Relaxed structures from a DFT study of gaseous SiClBrI2; name: bromochlorodiiodosilane

They can include metastable forms and fragments. An ion may have rearranged or come apart. Learned potentials proposed many of the starting structures.

The neutral form of SiClBrI2 (1 Br, 1 Cl, 2 I and 1 Si atoms, singlet), relaxed in ωB97X-D3(BJ):
5
pbc="F F F"
Si -0.023 0.054 -0.014
Cl -0.115 1.586 -1.34
Br -1.343 0.502 1.671
I 2.225 -0.183 0.767
I -0.744 -1.959 -1.085

The cation of SiClBrI2 (1 Br, 1 Cl, 2 I and 1 Si atoms, charge +1, doublet), relaxed in ωB97X-D3(BJ):
5
pbc="F F F"
Si -0.157 0.252 0.017
Cl -0.141 1.697 -1.339
Br -1.403 0.596 1.714
I 2.068 -0.573 0.561
I -0.367 -1.972 -0.953

The anion of SiClBrI2 (1 Br, 1 Cl, 2 I and 1 Si atoms, charge -1, doublet), relaxed in ωB97X-D3(BJ):
5
pbc="F F F"
Si 0.144 -0.203 -0.028
Cl -0.006 1.388 -1.39
Br -1.28 0.433 1.63
I 2.477 0.379 1.072
I -1.335 -1.997 -1.285
